Relaxed point defects in C4Ta5Nb3 (P3m1)

Each is one defect in a periodic cell, named by the atoms that it adds and removes. Nearby atoms may have rearranged, and its site needn't be the most stable one. Unless it was free, the lattice is the bulk crystal's, which may come from another functional.

One C vacancy (C23Nb18Ta30), relaxed in r2SCAN:
71
Lattice="0 0 9.9144 9.3576 5.4026 0 -9.3576 5.4026 0" pbc="T T T"
C -4.686 2.706 0.005
C -1.549 2.7 0.004
C 1.549 2.7 0.004
C 4.686 2.706 0.005
C -6.245 5.394 0.004
C -3.119 5.403 -0.001
C 0 5.394 0.005
C 3.119 5.403 -0.001
C 6.245 5.394 0.004
C -1.564 8.114 0.004
C 1.564 8.114 0.004
Nb -1.583 0.914 1.297
Nb 1.583 0.914 1.297
Ta -6.253 3.61 1.257
Nb -3.121 3.607 1.263
Ta 0 3.584 1.257
Nb 3.121 3.607 1.263
Ta 6.253 3.61 1.257
Nb -4.674 6.302 1.263
Nb -1.563 6.299 1.263
Nb 1.563 6.299 1.263
Nb 4.674 6.302 1.263
Nb 0 8.978 1.297
Ta -3.117 1.799 3.721
Ta 0 1.797 3.717
Ta 3.117 1.799 3.721
Ta -7.801 4.504 3.717
Ta -4.679 4.5 3.715
Ta -1.558 4.503 3.715
Ta 1.558 4.503 3.715
Ta 4.679 4.5 3.715
Ta 7.801 4.504 3.717
Ta -3.121 7.204 3.715
Ta 0 7.206 3.721
Ta 3.121 7.204 3.715
C 0 0 4.957
C -4.686 2.706 4.961
C -1.551 2.703 4.962
C 1.551 2.703 4.962
C 4.686 2.706 4.961
C -6.241 5.395 4.962
C -3.119 5.403 4.956
C 0 5.394 4.961
C 3.119 5.403 4.956
C 6.241 5.395 4.962
C -1.565 8.11 4.962
C 1.565 8.11 4.962
Nb -1.554 0.897 6.224
Nb 1.554 0.897 6.224
Ta -6.24 3.603 6.231
Nb -3.121 3.603 6.226
Ta 0 3.6 6.231
Nb 3.121 3.603 6.226
Ta 6.24 3.603 6.231
Nb -4.677 6.304 6.226
Nb -1.56 6.301 6.226
Nb 1.56 6.301 6.226
Nb 4.677 6.304 6.226
Nb 0 9.011 6.224
Ta 0 1.829 8.642
Ta -7.774 4.488 8.642
Ta 7.774 4.488 8.642
Ta -3.105 1.792 8.696
Ta 3.105 1.792 8.696
Ta -4.676 4.501 8.677
Ta -1.56 4.506 8.677
Ta 1.56 4.506 8.677
Ta 4.676 4.501 8.677
Ta -3.122 7.201 8.677
Ta 0 7.22 8.696
Ta 3.122 7.201 8.677
